Relaxed surfaces of PtGe (Pnma)

Miller indices refer to the conventional cell with roughly a = 5.7 Å, b = 3.7 Å, c = 6.1 Å. A slab's termination, or an adsorbate's site, needn't be the most stable one. Unless it was free, the lattice is the bulk crystal's, which may come from another functional.

A (211) slab (20 Ge and 20 Pt atoms), relaxed in r2SCAN:
40
Lattice="7.162 0 0 3.3137 8.5842 0 0 0 24.0014" pbc="T T F"
Ge 6.113 7.081 7.268
Ge 2.562 3.465 7.618
Ge 9.604 6.668 7.607
Pt 5.918 0.635 7.849
Pt 7.56 5.082 7.792
Pt 4.525 5.261 7.9
Pt 2.973 0.899 7.994
Ge 6.023 3.096 7.984
Ge 0.826 0.761 9.108
Pt 4.015 2.985 9.702
Ge 4.494 0.324 9.836
Pt 8.245 3.143 9.885
Pt 5.741 7.291 9.894
Ge 7.913 5.927 10.011
Pt 9.931 7.498 10.166
Ge 4.238 5.372 10.416
Ge 6.134 3.147 11.188
Ge 2.569 2.683 11.806
Pt 0.541 1.033 11.871
Pt 2.216 5.368 11.961
Pt 6.336 5.565 12.04
Pt 4.697 1.316 12.131
Ge 5.982 8.25 12.196
Ge 9.58 7.785 12.814
Ge 4.314 5.56 13.586
Pt 5.783 3.435 13.835
Ge 7.801 5.005 13.99
Pt 2.811 3.641 14.108
Pt 7.469 7.789 14.117
Ge 7.906 2.024 14.166
Pt 4.536 7.947 14.299
Ge 4.412 1.588 14.894
Pt 2.265 1.449 16.008
Ge 9.691 7.836 16.017
Pt 4.027 5.672 16.102
Pt 6.481 1.713 16.152
Pt 8.154 5.85 16.21
Ge 6.11 4.265 16.394
Ge 5.99 7.467 16.384
Ge 2.439 3.851 16.734

A (212) slab (24 Ge and 24 Pt atoms), relaxed in r2SCAN:
48
Lattice="8.4195 0 0 3.964 8.5314 0 0 0 25.671" pbc="T T F"
Ge 8.974 2.188 7.508
Pt 7.048 0.615 7.659
Ge 5.087 1.882 7.818
Pt 2.792 1.491 8.221
Ge 6.187 7.547 8.517
Pt 8.665 7.791 8.655
Pt 7.109 3.269 8.868
Ge 8.845 5.234 8.998
Ge 11.141 7.258 9.173
Ge 5.461 5.102 9.443
Pt 0.535 0.673 9.615
Pt 3.007 4.91 9.856
Ge 2.238 2.444 10.438
Pt 4.743 2.505 10.397
Pt 7.262 6.493 10.829
Ge 5.006 0.03 10.936
Ge 7.239 2.068 11.029
Pt 9.003 4.138 11.29
Ge 5.553 8.146 11.578
Pt 11.413 8.108 11.686
Pt 4.834 5.738 12.235
Ge 10.769 5.651 12.233
Pt 3.31 1.21 12.542
Ge 5.077 3.286 12.738
Ge 7.306 5.245 12.933
Pt 9.073 7.321 13.129
Pt 7.55 2.793 13.436
Ge 1.614 2.881 13.438
Pt 0.971 0.423 13.985
Ge 6.831 0.385 14.093
Pt 3.381 4.393 14.381
Ge 5.144 6.463 14.642
Ge 7.378 8.502 14.735
Pt 5.122 2.038 14.842
Ge 10.146 6.088 15.234
Pt 7.641 6.027 15.274
Pt 9.376 3.621 15.815
Pt 11.848 7.858 16.056
Ge 6.923 3.43 16.228
Ge 1.242 1.274 16.498
Ge 3.539 3.298 16.674
Pt 5.275 5.262 16.803
Pt 3.719 0.741 17.016
Ge 6.196 0.985 17.154
Pt 9.591 7.04 17.45
Ge 7.296 6.649 17.853
Pt 5.336 7.917 18.012
Ge 3.409 6.343 18.163

A (311) slab (28 Ge and 28 Pt atoms), relaxed in r2SCAN:
56
Lattice="7.162 0 0 1.3896 11.1391 0 0 0 26.0819" pbc="T T F"
Ge 4.22 8.919 7.302
Pt 2.943 0.203 7.76
Ge 7.751 8.41 7.83
Pt 5.66 7.047 8.246
Pt 2.701 7.209 8.298
Ge 7.804 5.514 8.389
Ge 0.815 0.719 8.68
Ge 4.099 5.159 8.781
Pt 3.877 2.737 8.927
Ge 4.838 0.446 9.113
Pt 0.986 3.125 9.186
Pt 3.737 9.557 9.838
Pt 8.02 10.074 9.767
Ge 5.974 3.275 10.223
Ge 5.959 8.524 10.167
Pt 2.106 5.431 10.527
Pt 6.307 5.706 10.721
Ge 2.242 7.901 10.742
Ge 2.598 2.839 11.051
Pt 0.603 1.2 11.332
Pt 4.774 1.498 11.528
Ge 4.131 11.082 11.702
Ge 4.187 5.913 11.958
Pt 7.359 8.165 12.176
Pt 4.409 8.392 12.351
Ge 7.649 10.655 12.382
Ge 7.81 5.531 12.67
Pt 5.765 3.91 12.934
Pt 2.787 4.233 13.148
Ge 0.741 2.612 13.411
Ge 2.292 8.627 13.699
Pt 5.533 10.89 13.73
Pt 2.582 11.117 13.906
Ge 4.364 2.23 14.123
Ge 5.81 8.2 14.38
Pt 3.778 6.645 14.554
Pt 7.949 6.943 14.75
Ge 5.954 5.303 15.031
Ge 6.31 0.242 15.34
Pt 2.244 2.437 15.361
Pt 6.446 2.712 15.555
Ge 2.578 4.868 15.859
Ge 3.982 10.758 15.915
Pt 6.204 9.725 16.244
Pt 1.921 9.208 16.315
Pt 7.566 5.018 16.896
Ge 3.713 7.697 16.969
Pt 4.675 5.406 17.155
Ge 4.453 2.984 17.301
Ge 7.736 7.424 17.402
Ge 0.748 2.629 17.693
Pt 5.851 0.934 17.784
Pt 2.891 1.096 17.835
Pt 5.609 7.94 18.322
Ge 2.19 10.872 18.252
Ge 5.722 10.363 18.78

A (111) slab (16 Ge and 16 Pt atoms), relaxed in r2SCAN:
32
Lattice="6.867 0 0 2.0068 6.8751 0 0 0 25.0178" pbc="T T F"
Pt 7.767 4.519 7.707
Ge 5.344 5.033 7.8
Ge 0.896 2.201 8.121
Ge 5.089 1.467 8.152
Pt 3.474 3.346 8.358
Pt 2.564 0.502 8.535
Ge 2.663 5.799 8.723
Pt 6.94 6.288 9.662
Pt 5.979 3.398 9.892
Ge 3.45 3.723 10.744
Ge 2.992 0.127 11.03
Pt 1.49 2.112 10.979
Ge 5.851 1.248 11.145
Pt 2.515 6.128 11.279
Ge 7.469 4.505 11.522
Pt 4.941 4.861 12.378
Pt 3.933 2.014 12.639
Ge 1.405 2.37 13.496
Pt 6.358 0.747 13.739
Ge 3.022 5.627 13.873
Pt 7.383 4.763 14.039
Ge 5.881 6.748 13.988
Ge 5.423 3.152 14.274
Pt 2.895 3.477 15.126
Pt 1.934 0.587 15.356
Ge 6.21 1.076 16.295
Pt 6.31 6.373 16.483
Pt 5.4 3.529 16.66
Ge 7.978 4.674 16.897
Ge 3.785 5.408 16.866
Ge 3.529 1.842 17.218
Pt 1.107 2.356 17.311
